Relaxed structures from a DFT study of TiCl4 adsorbed on hydroxylated monoclinic ZrO2(-111), with 2.3 terminal OH, 2.3 bridging OH and 2.3 H2O per nm²

They can include metastable forms and reference structures, such as a clean host or a free molecule. Learned potentials proposed many of the starting structures, and made any amorphous part.

A slab (Cl4H24O84TiZr36), relaxed in r2SCAN+rVV10 with the first 54 atoms held:
149
Lattice="11.9703 0 0 -4.9808 11.1149 0 0 0 32" pbc="T T F"
H 5.86 0.413 5.001
H 0.212 4.119 5
H 6.529 7.819 5
H 2.756 1.686 5.136
H 9.077 5.382 5.142
H 3.428 9.094 5.138
O 3.111 2.58 5.241
H 2.304 3.185 5.204
O -2.541 6.278 5.242
H 8.622 6.88 5.203
O 3.781 9.988 5.242
H 2.974 10.592 5.203
O 6.649 0.411 5.551
O 0.999 4.117 5.552
O 7.317 7.815 5.551
H 7.423 2.475 5.791
H 1.771 6.178 5.792
H -3.879 9.885 5.791
O 7.936 3.178 6.227
O 2.284 6.881 6.227
O -3.366 10.587 6.227
O 10.723 0.509 6.805
O 5.073 4.215 6.805
O -0.578 7.92 6.805
O 4.259 0.51 6.94
O -1.391 4.214 6.941
O 4.928 7.92 6.941
Zr 9.599 2.321 7.351
Zr 3.822 2.596 7.441
Zr 3.949 6.026 7.35
Zr -1.828 6.301 7.441
Zr -1.702 9.731 7.35
Zr 4.492 10.006 7.441
O 8.315 0.715 7.514
O 2.665 4.42 7.515
O -2.986 8.125 7.513
Zr 6.312 0.16 7.612
O 1.773 2 7.566
Zr 0.662 3.865 7.612
O 8.094 5.705 7.568
Zr 6.982 7.569 7.612
O 2.442 9.41 7.565
Zr 0.514 0.441 7.912
Zr 6.833 4.146 7.912
Zr 1.183 7.851 7.912
O 5.869 2.146 8.228
O 0.219 5.851 8.228
O 6.539 9.556 8.228
O -0.573 2.288 8.497
O 5.747 5.994 8.497
O 0.096 9.698 8.497
O 8.567 3.174 8.825
O 2.917 6.88 8.825
O -2.733 10.584 8.825
O 3.764 2.884 9.481
O -1.872 6.607 9.492
O 4.441 10.305 9.485
O 6.677 0.18 9.884
O 1.028 3.923 9.878
O 7.337 7.609 9.884
O 0.219 0.339 10.047
O 6.537 4.046 10.047
O 0.897 7.738 10.056
Zr 5.528 2.029 10.38
Zr -0.137 5.753 10.392
Zr 6.186 9.458 10.395
O -1.413 4.167 10.614
O 4.256 0.449 10.657
Zr -0.263 2.352 10.65
Zr 6.056 6.061 10.695
O 4.915 7.861 10.657
Zr 0.41 9.748 10.697
Zr 8.581 3.565 10.837
O 4.079 5.436 10.839
O -1.564 9.14 10.837
Zr -2.707 10.969 10.844
O 9.744 1.736 10.864
Zr 2.952 7.254 10.853
Zr 8.471 0.148 11.07
Zr 2.821 3.849 11.055
Zr -2.836 7.566 11.07
O 1.789 1.872 11.434
O 8.094 5.577 11.434
O 2.477 9.24 11.465
O 7.306 2.006 11.594
O -3.987 9.412 11.595
O 1.654 5.716 11.658
O 4.57 2.99 11.931
O -1.073 6.683 11.992
O 5.206 10.364 11.966
O -0.223 2.819 12.662
O 6.037 6.412 12.748
O 0.415 10.054 12.726
O 8.906 3.619 12.979
O -2.358 11.013 12.996
O 3.319 7.239 13.098
O 8.112 0.077 13.209
O 2.521 3.796 13.221
O -3.178 7.47 13.208
O 0.189 0.224 13.643
Zr 1.473 1.747 13.555
Zr 7.815 5.466 13.563
Zr 2.181 9.151 13.589
Zr 2.004 5.724 13.842
Zr -3.597 9.47 13.841
O 5.644 1.42 13.904
Zr 7.65 2.035 13.858
O 6.56 3.867 13.916
Zr 4.539 3.225 13.959
Zr -1.141 7.01 14.02
O 0.946 7.561 14.001
Zr 5.181 10.782 14.001
Zr -1.293 3.589 14.149
O 0.064 5.181 14.058
O 6.38 8.945 14.073
Zr 5.115 7.404 14.32
Zr -0.628 10.967 14.26
O 9.673 1.731 14.542
O -1.551 9.025 14.499
O 3.221 1.715 14.617
O 3.959 9.194 14.62
O -2.366 5.388 14.661
O 4.137 5.241 14.842
O 6.891 6.502 15.151
O 0.32 2.601 15.25
O 1.174 10.098 15.253
H 1.691 10.814 15.662
H 0.848 3.18 15.824
O -3.642 10.153 15.792
O 7.199 1.795 15.927
H 7.023 6.238 16.078
O 5.949 10.995 16.133
H 11.075 0.835 16.212
H 5.887 2.682 16.242
O 4.986 3.158 16.158
H 6.888 10.607 16.17
O -0.635 7.183 16.305
H -0.208 8.052 16.347
Cl 1.826 5.179 16.426
H -2.992 9.861 16.436
O 4.159 0.279 16.551
H 3.895 1.214 16.589
H 7.921 1.922 16.55
H 0.044 6.55 16.601
Ti 4.492 4.859 16.763
Cl 4.486 7.298 16.897
H 4.961 0.191 17.078
Cl 6.624 4.98 17.669
Cl 3.647 4.216 18.744

A slab (Cl4H24O84TiZr36), relaxed in r2SCAN+rVV10 with the first 54 atoms held:
149
Lattice="11.9703 0 0 -4.9808 11.1149 0 0 0 32" pbc="T T F"
H 5.86 0.413 5.001
H 0.212 4.119 5
H 6.529 7.819 5
H 2.756 1.686 5.136
H 9.077 5.382 5.142
H 3.428 9.094 5.138
O 3.111 2.58 5.241
H 2.304 3.185 5.204
O -2.541 6.278 5.242
H 8.622 6.88 5.203
O 3.781 9.988 5.242
H 2.974 10.592 5.203
O 6.649 0.411 5.551
O 0.999 4.117 5.552
O 7.317 7.815 5.551
H 7.423 2.475 5.791
H 1.771 6.178 5.792
H -3.879 9.885 5.791
O 7.936 3.178 6.227
O 2.284 6.881 6.227
O -3.366 10.587 6.227
O 10.723 0.509 6.805
O 5.073 4.215 6.805
O -0.578 7.92 6.805
O 4.259 0.51 6.94
O -1.391 4.214 6.941
O 4.928 7.92 6.941
Zr 9.599 2.321 7.351
Zr 3.822 2.596 7.441
Zr 3.949 6.026 7.35
Zr -1.828 6.301 7.441
Zr -1.702 9.731 7.35
Zr 4.492 10.006 7.441
O 8.315 0.715 7.514
O 2.665 4.42 7.515
O -2.986 8.125 7.513
Zr 6.312 0.16 7.612
O 1.773 2 7.566
Zr 0.662 3.865 7.612
O 8.094 5.705 7.568
Zr 6.982 7.569 7.612
O 2.442 9.41 7.565
Zr 0.514 0.441 7.912
Zr 6.833 4.146 7.912
Zr 1.183 7.851 7.912
O 5.869 2.146 8.228
O 0.219 5.851 8.228
O 6.539 9.556 8.228
O -0.573 2.288 8.497
O 5.747 5.994 8.497
O 0.096 9.698 8.497
O 8.567 3.174 8.825
O 2.917 6.88 8.825
O -2.733 10.584 8.825
O 3.772 2.901 9.487
O -1.876 6.611 9.493
O 4.445 10.307 9.485
O 6.681 0.186 9.873
O 1.029 3.918 9.88
O 7.34 7.609 9.887
O 0.221 0.34 10.048
O 6.536 4.048 10.05
O 0.894 7.741 10.051
Zr 5.53 2.032 10.379
Zr -0.142 5.752 10.393
Zr 6.192 9.456 10.396
O 4.253 0.453 10.633
O -1.409 4.164 10.614
O 4.912 7.864 10.643
Zr -0.258 2.352 10.66
Zr 6.057 6.065 10.703
Zr 0.413 9.749 10.664
Zr 8.584 3.569 10.839
O -1.56 9.142 10.848
Zr -2.709 10.974 10.839
O 9.75 1.736 10.871
O 4.084 5.441 10.875
Zr 2.951 7.265 10.854
Zr 8.476 0.146 11.065
Zr 2.818 3.849 11.069
Zr -2.835 7.563 11.082
O 1.792 1.873 11.436
O 8.092 5.576 11.446
O 2.466 9.253 11.46
O 7.313 2.005 11.585
O 1.651 5.716 11.637
O -3.985 9.413 11.601
O 4.565 2.969 11.954
O -1.092 6.67 11.994
O 5.219 10.362 11.972
O -0.206 2.815 12.677
O 6.065 6.467 12.748
O 0.43 10.107 12.686
O 8.923 3.624 12.978
O -2.361 11.04 12.978
O 3.294 7.3 13.082
O 8.123 0.072 13.203
O 2.51 3.769 13.241
O -3.186 7.473 13.237
Zr 1.508 1.762 13.575
Zr 7.809 5.464 13.584
Zr 2.177 9.175 13.6
O 0.213 0.234 13.679
Zr 7.688 2.03 13.842
Zr 1.975 5.753 13.824
Zr -3.593 9.486 13.844
O 5.681 1.425 13.904
O 6.574 3.853 13.906
Zr 4.565 3.182 13.976
Zr -1.153 7.023 14.036
O 0.902 7.603 13.957
Zr 5.197 10.786 14.007
O 0.047 5.194 14.066
O 6.39 8.945 14.099
Zr -1.278 3.597 14.161
Zr -0.604 10.957 14.177
Zr 5.098 7.427 14.312
O 9.717 1.721 14.516
O -1.544 9.065 14.457
O 4.153 5.3 14.564
O 3.95 9.209 14.64
O 3.276 1.667 14.68
O -2.384 5.376 14.675
O 6.822 6.429 15.209
O 0.354 2.625 15.264
O 1.089 10.149 15.256
H 4.217 5.29 15.534
H 1.606 10.833 15.718
O -3.638 10.086 15.827
O 7.335 1.733 15.898
H 0.812 3.136 15.945
O 1.984 5.633 15.93
H 6.807 6.148 16.128
O 5.96 10.989 16.146
H 11.127 0.822 16.222
O 5.236 3.227 16.189
H 6.881 10.564 16.192
H 6.057 2.647 16.279
O -0.94 7.142 16.306
H 8.105 1.723 16.474
H -3.062 9.656 16.463
H -0.301 7.792 16.645
H -0.787 6.34 16.844
Cl 4.435 7.126 16.92
H 4.694 3.169 16.988
Ti 2.165 5.926 17.588
Cl 0.177 4.859 18.159
Cl 1.486 7.986 18.222
Cl 3.462 4.372 18.609

A slab (Cl4H24O84TiZr36), relaxed in r2SCAN+rVV10 with the first 54 atoms held:
149
Lattice="11.9703 0 0 -4.9808 11.1149 0 0 0 32" pbc="T T F"
H 5.86 0.413 5.001
H 0.212 4.119 5
H 6.529 7.819 5
H 2.756 1.686 5.136
H 9.077 5.382 5.142
H 3.428 9.094 5.138
O 3.111 2.58 5.241
H 2.304 3.185 5.204
O -2.541 6.278 5.242
H 8.622 6.88 5.203
O 3.781 9.988 5.242
H 2.974 10.592 5.203
O 6.649 0.411 5.551
O 0.999 4.117 5.552
O 7.317 7.815 5.551
H 7.423 2.475 5.791
H 1.771 6.178 5.792
H -3.879 9.885 5.791
O 7.936 3.178 6.227
O 2.284 6.881 6.227
O -3.366 10.587 6.227
O 10.723 0.509 6.805
O 5.073 4.215 6.805
O -0.578 7.92 6.805
O 4.259 0.51 6.94
O -1.391 4.214 6.941
O 4.928 7.92 6.941
Zr 9.599 2.321 7.351
Zr 3.822 2.596 7.441
Zr 3.949 6.026 7.35
Zr -1.828 6.301 7.441
Zr -1.702 9.731 7.35
Zr 4.492 10.006 7.441
O 8.315 0.715 7.514
O 2.665 4.42 7.515
O -2.986 8.125 7.513
Zr 6.312 0.16 7.612
O 1.773 2 7.566
Zr 0.662 3.865 7.612
O 8.094 5.705 7.568
Zr 6.982 7.569 7.612
O 2.442 9.41 7.565
Zr 0.514 0.441 7.912
Zr 6.833 4.146 7.912
Zr 1.183 7.851 7.912
O 5.869 2.146 8.228
O 0.219 5.851 8.228
O 6.539 9.556 8.228
O -0.573 2.288 8.497
O 5.747 5.994 8.497
O 0.096 9.698 8.497
O 8.567 3.174 8.825
O 2.917 6.88 8.825
O -2.733 10.584 8.825
O 3.785 2.924 9.486
O -1.863 6.622 9.482
O 4.437 10.302 9.498
O 6.68 0.201 9.877
O 1.033 3.917 9.885
O 7.342 7.628 9.882
O 0.218 0.334 10.047
O 0.893 7.753 10.044
O 6.531 4.031 10.058
Zr 5.522 2.041 10.395
Zr -0.125 5.755 10.397
Zr 6.177 9.459 10.396
O 4.236 0.451 10.578
O -1.404 4.164 10.605
O 4.917 7.864 10.641
Zr 0.406 9.76 10.649
Zr -0.265 2.357 10.662
Zr 6.07 6.055 10.697
O 9.74 1.728 10.844
Zr 8.589 3.559 10.837
Zr -2.708 10.991 10.833
O 4.108 5.441 10.918
Zr 2.952 7.281 10.855
O -1.565 9.155 10.881
Zr 8.471 0.146 11.092
Zr 2.82 3.851 11.074
Zr -2.83 7.553 11.059
O 1.774 1.873 11.429
O 8.122 5.575 11.399
O 2.435 9.278 11.453
O 7.321 1.975 11.626
O 1.687 5.741 11.608
O -4.003 9.425 11.633
O 4.492 2.855 11.983
O -1.101 6.673 11.966
O 5.234 10.391 12
O -0.236 2.752 12.686
O 6.127 6.483 12.721
O 0.44 10.24 12.676
O 8.981 3.631 12.949
O -2.405 11.059 12.976
O 3.333 7.456 13.099
O 2.455 3.769 13.226
O -3.185 7.468 13.205
O 8.127 0.04 13.27
O 6.497 3.882 13.508
Zr 1.508 1.797 13.576
Zr 7.864 5.409 13.553
Zr 2.122 9.213 13.595
O 0.884 7.638 13.748
Zr 7.689 2.087 13.849
Zr 2.039 5.772 13.849
Zr -3.651 9.451 13.773
O 0.246 0.207 13.944
Zr 4.547 3.336 14.002
O 0.057 5.203 13.99
Zr -1.138 7.044 14.006
Zr 5.211 10.805 14.046
O 6.299 8.906 14.075
O 5.761 1.496 14.23
Zr -1.262 3.627 14.182
Zr -0.626 11.038 14.167
Zr 5.102 7.247 14.273
O 4.087 5.361 14.437
O 9.773 1.675 14.472
O -1.686 9.149 14.526
O -2.328 5.442 14.639
O 3.268 1.709 14.67
O 3.8 9.223 15.011
O 6.839 6.255 15.165
O 0.887 9.997 15.236
O 0.419 2.746 15.264
O 7.856 3.295 15.585
H 0.942 3.404 15.746
O 1.758 5.733 15.904
H 1.383 10.517 15.896
H 7.197 6.453 16.033
O -3.969 9.333 16.03
H 6.346 3.484 16.056
O 5.341 3.595 16.13
H 0.423 6.559 16.213
O -0.409 7.137 16.151
O 5.607 10.527 16.229
H 8.363 2.898 16.302
H -0.076 8.033 16.316
H 7.118 9.699 16.298
H 5.205 4.525 16.354
H 2.489 5.92 16.504
H 10.779 0.202 16.748
H -3.31 9.504 16.709
Cl 7.843 0.513 16.856
Cl 4.928 7.316 16.948
Ti 3.953 9.543 16.942
Cl 2.051 8.595 17.747
Cl 4.913 9.916 18.964

A slab (Cl4H24O84TiZr36), relaxed in r2SCAN+rVV10 with the first 54 atoms held:
149
Lattice="11.9703 0 0 -4.9808 11.1149 0 0 0 32" pbc="T T F"
H 5.86 0.413 5.001
H 0.212 4.119 5
H 6.529 7.819 5
H 2.756 1.686 5.136
H 9.077 5.382 5.142
H 3.428 9.094 5.138
O 3.111 2.58 5.241
H 2.304 3.185 5.204
O -2.541 6.278 5.242
H 8.622 6.88 5.203
O 3.781 9.988 5.242
H 2.974 10.592 5.203
O 6.649 0.411 5.551
O 0.999 4.117 5.552
O 7.317 7.815 5.551
H 7.423 2.475 5.791
H 1.771 6.178 5.792
H -3.879 9.885 5.791
O 7.936 3.178 6.227
O 2.284 6.881 6.227
O -3.366 10.587 6.227
O 10.723 0.509 6.805
O 5.073 4.215 6.805
O -0.578 7.92 6.805
O 4.259 0.51 6.94
O -1.391 4.214 6.941
O 4.928 7.92 6.941
Zr 9.599 2.321 7.351
Zr 3.822 2.596 7.441
Zr 3.949 6.026 7.35
Zr -1.828 6.301 7.441
Zr -1.702 9.731 7.35
Zr 4.492 10.006 7.441
O 8.315 0.715 7.514
O 2.665 4.42 7.515
O -2.986 8.125 7.513
Zr 6.312 0.16 7.612
O 1.773 2 7.566
Zr 0.662 3.865 7.612
O 8.094 5.705 7.568
Zr 6.982 7.569 7.612
O 2.442 9.41 7.565
Zr 0.514 0.441 7.912
Zr 6.833 4.146 7.912
Zr 1.183 7.851 7.912
O 5.869 2.146 8.228
O 0.219 5.851 8.228
O 6.539 9.556 8.228
O -0.573 2.288 8.497
O 5.747 5.994 8.497
O 0.096 9.698 8.497
O 8.567 3.174 8.825
O 2.917 6.88 8.825
O -2.733 10.584 8.825
O 3.768 2.883 9.486
O -1.888 6.586 9.489
O 4.447 10.291 9.499
O 6.67 0.204 9.877
O 1.016 3.895 9.871
O 7.345 7.62 9.895
O 0.223 0.323 10.049
O 6.537 4.039 10.048
O 0.879 7.744 10.044
Zr 5.529 2.039 10.386
Zr -0.136 5.744 10.391
Zr 6.182 9.456 10.4
O 4.245 0.463 10.658
Zr -0.26 2.336 10.665
O -1.397 4.152 10.683
Zr 6.057 6.054 10.691
O 4.924 7.866 10.673
Zr 0.401 9.758 10.682
O 9.733 1.722 10.817
Zr 8.587 3.537 10.845
O 4.089 5.441 10.833
Zr 2.938 7.264 10.834
O -1.583 9.146 10.836
Zr -2.702 10.976 10.851
Zr 2.806 3.858 11.05
Zr 8.461 0.153 11.076
Zr -2.827 7.549 11.072
O 1.777 1.85 11.443
O 8.115 5.545 11.437
O 2.455 9.273 11.404
O 7.302 1.999 11.608
O 1.665 5.707 11.576
O -3.994 9.419 11.665
O 4.574 3.03 11.957
O -1.085 6.708 11.96
O 5.272 10.408 12.008
O -0.288 2.62 12.706
O 6.107 6.4 12.737
O 0.38 10.081 12.706
O 8.885 3.581 13.01
O 3.281 7.321 12.995
O -2.388 11.038 13.041
O 8.11 0.048 13.185
O 2.423 3.727 13.171
O -3.182 7.436 13.226
Zr 2.157 9.15 13.534
Zr 1.487 1.754 13.605
Zr 7.847 5.404 13.554
Zr 2.016 5.707 13.822
Zr -3.635 9.423 13.811
O 5.631 1.445 13.896
Zr 7.636 1.974 13.923
Zr 4.511 3.31 13.946
O 0.008 5.142 13.904
O 0.914 7.555 13.851
O 6.567 3.837 14.039
Zr -1.119 6.987 14.003
Zr 5.185 10.737 14.037
O 0.262 0.149 14.097
O 6.391 8.831 14.122
Zr -1.281 3.56 14.183
Zr 4.997 7.293 14.224
Zr -0.593 10.993 14.285
O 4.078 5.333 14.364
O 9.707 1.659 14.548
O -2.362 5.396 14.637
O -1.634 9.074 14.588
O 3.94 9.148 14.597
O 3.242 1.779 14.69
O 1.152 9.995 15.192
O 0.423 2.771 15.258
O 6.806 6.258 15.312
H 1.708 10.678 15.631
H 0.935 3.491 15.672
O 7.287 1.237 15.868
O 1.707 5.42 15.869
H 0.406 6.379 16.238
O -0.375 7.015 16.195
O -3.688 9.178 16.152
H 0.023 7.892 16.296
H -2.75 8.991 16.324
H 2.49 5.459 16.431
O 5.472 10.561 16.364
O 4.679 0.547 16.514
H 5.612 0.886 16.523
H 8.034 1.31 16.471
H 4.13 1.335 16.626
H 7.777 8.505 16.644
H 5.237 9.668 16.665
H 6.375 10.736 16.658
Cl 4.897 3.893 16.948
Ti 6.497 5.606 16.884
Cl 4.529 7.217 16.856
Cl 8.182 4.129 17.134
Cl 7.36 7.061 18.398

A slab (Cl4H24O84TiZr36), relaxed in r2SCAN+rVV10 with the first 54 atoms held:
149
Lattice="11.9703 0 0 -4.9808 11.1149 0 0 0 32" pbc="T T F"
H 5.86 0.413 5.001
H 0.212 4.119 5
H 6.529 7.819 5
H 2.756 1.686 5.136
H 9.077 5.382 5.142
H 3.428 9.094 5.138
O 3.111 2.58 5.241
H 2.304 3.185 5.204
O -2.541 6.278 5.242
H 8.622 6.88 5.203
O 3.781 9.988 5.242
H 2.974 10.592 5.203
O 6.649 0.411 5.551
O 0.999 4.117 5.552
O 7.317 7.815 5.551
H 7.423 2.475 5.791
H 1.771 6.178 5.792
H -3.879 9.885 5.791
O 7.936 3.178 6.227
O 2.284 6.881 6.227
O -3.366 10.587 6.227
O 10.723 0.509 6.805
O 5.073 4.215 6.805
O -0.578 7.92 6.805
O 4.259 0.51 6.94
O -1.391 4.214 6.941
O 4.928 7.92 6.941
Zr 9.599 2.321 7.351
Zr 3.822 2.596 7.441
Zr 3.949 6.026 7.35
Zr -1.828 6.301 7.441
Zr -1.702 9.731 7.35
Zr 4.492 10.006 7.441
O 8.315 0.715 7.514
O 2.665 4.42 7.515
O -2.986 8.125 7.513
Zr 6.312 0.16 7.612
O 1.773 2 7.566
Zr 0.662 3.865 7.612
O 8.094 5.705 7.568
Zr 6.982 7.569 7.612
O 2.442 9.41 7.565
Zr 0.514 0.441 7.912
Zr 6.833 4.146 7.912
Zr 1.183 7.851 7.912
O 5.869 2.146 8.228
O 0.219 5.851 8.228
O 6.539 9.556 8.228
O -0.573 2.288 8.497
O 5.747 5.994 8.497
O 0.096 9.698 8.497
O 8.567 3.174 8.825
O 2.917 6.88 8.825
O -2.733 10.584 8.825
O 3.769 2.872 9.496
O -1.882 6.601 9.494
O 4.441 10.298 9.494
O 6.669 0.209 9.889
O 1.023 3.902 9.882
O 7.345 7.608 9.879
O 0.217 0.329 10.048
O 6.544 4.031 10.05
O 0.885 7.748 10.047
Zr 5.51 2.04 10.399
Zr -0.136 5.757 10.403
Zr 6.192 9.449 10.404
O 4.248 0.456 10.691
Zr -0.257 2.341 10.654
O -1.406 4.165 10.651
Zr 6.067 6.046 10.655
O 4.926 7.863 10.667
Zr 0.401 9.763 10.697
O 9.726 1.734 10.827
Zr 8.596 3.564 10.84
O 4.085 5.434 10.815
Zr 2.941 7.255 10.828
O -1.567 9.146 10.843
Zr -2.714 10.957 10.858
Zr 8.479 0.139 11.071
Zr 2.819 3.855 11.072
Zr -2.83 7.555 11.087
O 1.785 1.845 11.448
O 8.106 5.565 11.444
O 2.455 9.268 11.415
O 7.306 1.986 11.648
O 1.664 5.716 11.598
O -3.988 9.405 11.614
O 4.597 3.016 11.987
O -1.078 6.723 11.984
O 5.23 10.409 11.987
O -0.278 2.683 12.671
O 6.054 6.343 12.691
O 0.425 10.08 12.754
O 8.869 3.608 12.981
O 3.263 7.335 12.98
O -2.385 10.997 13.05
O 2.454 3.76 13.189
O -3.196 7.436 13.243
O 3.119 11.112 13.246
Zr 2.19 9.133 13.524
Zr 1.468 1.761 13.584
Zr 7.809 5.435 13.598
Zr 7.656 2.005 13.801
O 0.233 0.171 13.939
O 0 5.16 13.891
Zr 2.009 5.721 13.852
O 6.326 8.861 13.921
Zr -3.629 9.411 13.888
O 5.679 1.42 14.014
Zr 4.502 3.327 14.025
Zr -1.141 6.988 14.047
O 0.932 7.579 14.01
Zr 5.208 10.731 14.041
O 6.574 3.847 14.081
Zr -1.282 3.575 14.161
Zr 5.062 7.263 14.161
Zr -0.646 11.014 14.275
O 9.679 1.669 14.45
O 4.062 5.39 14.491
O 3.243 1.754 14.604
O -1.556 9.036 14.555
O 9.565 5.361 14.657
O 3.917 9.063 14.742
O 0.406 2.769 15.216
O 6.735 6.453 15.255
O 1.154 9.943 15.362
H 0.919 3.489 15.643
H 0.694 9.118 15.602
H 7.249 7.148 15.704
O 1.673 5.249 15.868
O -3.969 9.154 15.93
H 0.294 6.092 16.245
O -0.548 6.636 16.221
H 3.519 9.468 16.2
O 5.845 10.616 16.215
O 4.71 3.282 16.32
H 6.669 10.052 16.312
Cl 7.424 1.635 16.446
H 2.439 5.223 16.452
H -3.196 9.227 16.5
H 5.598 3.504 16.63
H 4.539 2.375 16.653
H -0.388 7.366 16.845
H 5.202 10.408 16.91
Cl 4.241 0.25 16.954
O 3.291 9.88 17.097
Ti 1.685 10.564 17.382
Cl 0.719 8.615 18.144
Cl 6.795 0.385 19.381

A slab (H24O84Zr36), relaxed in r2SCAN+rVV10 with the first 54 atoms held:
144
Lattice="11.9703 0 0 -4.9808 11.1149 0 0 0 28" pbc="T T F"
H 5.86 0.413 5.001
H 0.212 4.119 5
H 6.529 7.819 5
H 2.756 1.686 5.136
H 9.077 5.382 5.142
H 3.428 9.094 5.138
O 3.111 2.58 5.241
H 2.304 3.185 5.204
O -2.541 6.278 5.242
H 8.622 6.88 5.203
O 3.781 9.988 5.242
H 2.974 10.592 5.203
O 6.649 0.411 5.551
O 0.999 4.117 5.552
O 7.317 7.815 5.551
H 7.423 2.475 5.791
H 1.771 6.178 5.792
H -3.879 9.885 5.791
O 7.936 3.178 6.227
O 2.284 6.881 6.227
O -3.366 10.587 6.227
O 10.723 0.509 6.805
O 5.073 4.215 6.805
O -0.578 7.92 6.805
O 4.259 0.51 6.94
O -1.391 4.214 6.941
O 4.928 7.92 6.941
Zr 3.949 6.026 7.35
Zr -1.702 9.731 7.35
Zr 9.599 2.321 7.351
Zr 3.822 2.596 7.441
Zr -1.828 6.301 7.441
Zr 4.492 10.006 7.441
O 8.315 0.715 7.514
O 2.665 4.42 7.515
O -2.986 8.125 7.513
Zr 6.312 0.16 7.612
O 1.773 2 7.566
Zr 0.662 3.865 7.612
O 8.094 5.705 7.568
Zr 6.982 7.569 7.612
O 2.442 9.41 7.565
Zr 0.514 0.441 7.912
Zr 6.833 4.146 7.912
Zr 1.183 7.851 7.912
O 5.869 2.146 8.228
O 0.219 5.851 8.228
O 6.539 9.556 8.228
O -0.573 2.288 8.497
O 5.747 5.994 8.497
O 0.096 9.698 8.497
O 8.567 3.174 8.825
O 2.917 6.88 8.825
O -2.733 10.584 8.825
O 3.775 2.893 9.49
O -1.871 6.612 9.509
O 4.454 10.336 9.482
O 6.67 0.209 9.886
O 1.03 3.929 9.879
O 7.359 7.603 9.884
O 6.544 4.049 10.047
O 0.215 0.334 10.05
O 0.887 7.74 10.056
Zr 5.515 2.047 10.421
Zr -0.14 5.748 10.385
Zr 6.195 9.46 10.394
Zr -0.255 2.36 10.648
O -1.418 4.167 10.591
O 4.92 7.868 10.582
O 4.241 0.453 10.654
Zr 6.058 6.055 10.662
Zr 0.405 9.768 10.696
Zr 8.587 3.567 10.85
Zr 2.955 7.304 10.817
O 9.763 1.742 10.904
O 4.079 5.461 10.854
O -1.565 9.121 10.862
Zr -2.71 10.956 10.853
Zr 8.469 0.152 11.067
Zr 2.857 3.839 11.075
Zr -2.839 7.549 11.1
O 1.778 1.862 11.418
O 2.456 9.296 11.41
O 8.09 5.572 11.461
O 7.32 2.013 11.606
O 1.658 5.721 11.632
O -3.989 9.393 11.608
O 4.579 3.017 11.982
O 5.187 10.309 11.979
O -1.066 6.62 12.054
O -0.189 2.923 12.661
O 6.062 6.459 12.699
O 0.415 10.085 12.723
O 3.29 7.375 12.944
O 8.892 3.657 13.009
O -2.366 11.017 12.999
O 8.131 0.061 13.22
O 2.47 3.77 13.221
O -3.201 7.458 13.261
Zr 1.481 1.746 13.534
O 0.164 0.217 13.609
Zr 7.816 5.477 13.602
Zr 2.177 9.196 13.563
Zr 2.022 5.761 13.697
O 5.639 1.456 13.898
Zr 7.635 2.034 13.867
Zr -3.612 9.476 13.855
O 6.56 3.898 14.025
O 0.952 7.586 13.985
Zr 5.191 10.739 14.014
Zr 4.493 3.313 14.137
Zr -1.117 7.038 14.067
O 6.391 8.899 14.136
Zr -1.269 3.597 14.167
Zr 5.028 7.329 14.186
Zr -0.619 11.028 14.283
O 0.175 5.195 14.418
O 9.736 1.744 14.486
O -1.552 9.028 14.506
O 3.193 1.733 14.593
O 3.864 5.507 14.638
O -2.354 5.409 14.681
O 3.944 9.122 14.684
O 1.175 10.094 15.248
O 0.309 2.532 15.276
O 6.615 6.341 15.283
H 1.7 10.837 15.617
H 6.309 5.601 15.823
O -3.623 10.205 15.793
O 7.402 1.495 15.871
H 0.876 3.048 15.858
H 11.148 0.89 16.11
O 5.974 11.052 16.138
O 4.909 3.03 16.163
H 6.906 10.646 16.178
H 8.24 1.439 16.341
H 5.848 2.868 16.34
H -0.046 8.155 16.288
O -0.543 7.323 16.358
H -2.935 9.98 16.423
O 4.345 0.522 16.492
H 4.464 1.549 16.451
H 0.097 6.645 16.602
H 5.116 0.196 16.968
